Relaxed crystal structures

HgNb2Te4 (P3m1), relaxed in vdW-DF3-opt2:
{"group": "P3m1", "cell": {"a": 3.648, "c": 17.066}, "sites": [["Hg", "1a", 0, 0, 0], ["Nb", "1a", 0, 0, 0.2837], ["Nb", "1b", "1/3", "2/3", 0.6901], ["Te", "1a", 0, 0, 0.5816], ["Te", "1a", 0, 0, 0.7981], ["Te", "1b", "1/3", "2/3", 0.1756], ["Te", "1b", "1/3", "2/3", 0.3922]]}

Bi2HgTe4 (R-3m), relaxed in vdW-DF3-opt2:
{"group": "R-3m", "cell": {"a": 4.426, "c": 40.346}, "sites": [["Hg", "3a", 0, 0, 0], ["Bi", "6c", 0, 0, 0.4251], ["Te", "6c", 0, 0, 0.1347], ["Te", "6c", 0, 0, 0.2915]]}

HgAl2Te4 (I-4), relaxed in vdW-DF3-opt2:
{"group": "I-4", "cell": {"a": 6.174, "c": 11.838}, "sites": [["Hg", "2a", 0, 0, 0], ["Al", "2b", 0, 0, 0.5], ["Al", "2c", 0, 0.5, 0.25], ["Te", "8g", 0.2799, 0.2495, 0.1406]]}

MgAl2Te4 (R-3m), relaxed in vdW-DF3-opt2:
{"group": "R-3m", "cell": {"a": 4.231, "c": 41.961}, "sites": [["Mg", "3a", 0, 0, 0], ["Al", "6c", 0, 0, 0.2362], ["Te", "6c", 0, 0, 0.1258], ["Te", "6c", 0, 0, 0.2966]]}

HgW2Te4 (Pm), relaxed in vdW-DF3-opt2:
{"group": "Pm", "cell": {"a": 6.303, "b": 3.504, "c": 8.896, "beta": 91.86}, "sites": [["Hg", "1a", 0.564, 0, 0.4624], ["W", "1a", 0.2973, 0, 0.9624], ["W", "1b", 0.9445, 0.5, -0.0657], ["Te", "1a", 0.7035, 0, 0.108], ["Te", "1b", 0.2059, 0.5, 0.1861], ["Te", "1b", 0.5384, 0.5, 0.789], ["Te", "1a", 0.0371, 0, 0.7106]]}

MgGa2Te4 (R-3m), relaxed in vdW-DF3-opt2:
{"group": "R-3m", "cell": {"a": 4.249, "c": 41.673}, "sites": [["Mg", "3a", 0, 0, 0], ["Ga", "6c", 0, 0, 0.2356], ["Te", "6c", 0, 0, 0.1268], ["Te", "6c", 0, 0, 0.2971]]}

MgGa2Te4 (R-3m), relaxed in vdW-DF3-opt2:
{"group": "R-3m", "cell": {"a": 4.263, "c": 40.934}, "sites": [["Mg", "3a", 0, 0, 0], ["Ga", "6c", 0, 0, 0.4328], ["Te", "6c", 0, 0, 0.1288], ["Te", "6c", 0, 0, 0.3701]]}

MgAl2Te4 (P3m1), relaxed in vdW-DF3-opt2:
{"group": "P3m1", "cell": {"a": 4.233, "c": 13.934}, "sites": [["Mg", "1a", 0, 0, 0], ["Al", "1b", "1/3", "2/3", 0.2928], ["Al", "1c", "2/3", "1/3", 0.7078], ["Te", "1b", "1/3", "2/3", 0.1107], ["Te", "1c", "2/3", "1/3", 0.8899], ["Te", "1a", 0, 0, 0.3791], ["Te", "1b", "1/3", "2/3", 0.6217]]}

CdAl2Te4 (P3m1), relaxed in vdW-DF3-opt2:
{"group": "P3m1", "cell": {"a": 4.271, "c": 14.005}, "sites": [["Cd", "1a", 0, 0, 0], ["Al", "1b", "1/3", "2/3", 0.296], ["Al", "1c", "2/3", "1/3", 0.7043], ["Te", "1b", "1/3", "2/3", 0.1145], ["Te", "1c", "2/3", "1/3", 0.8859], ["Te", "1a", 0, 0, 0.3808], ["Te", "1b", "1/3", "2/3", 0.6196]]}

MgAl2Te4 (R3m), relaxed in vdW-DF3-opt2:
{"group": "R3m", "cell": {"a": 4.197, "c": 42.848}, "sites": [["Mg", "3a", 0, 0, 0], ["Al", "3a", 0, 0, 0.432], ["Al", "3a", 0, 0, 0.2347], ["Te", "3a", 0, 0, 0.3727], ["Te", "3a", 0, 0, 0.2941], ["Te", "3a", 0, 0, 0.7938], ["Te", "3a", 0, 0, 0.5396]]}
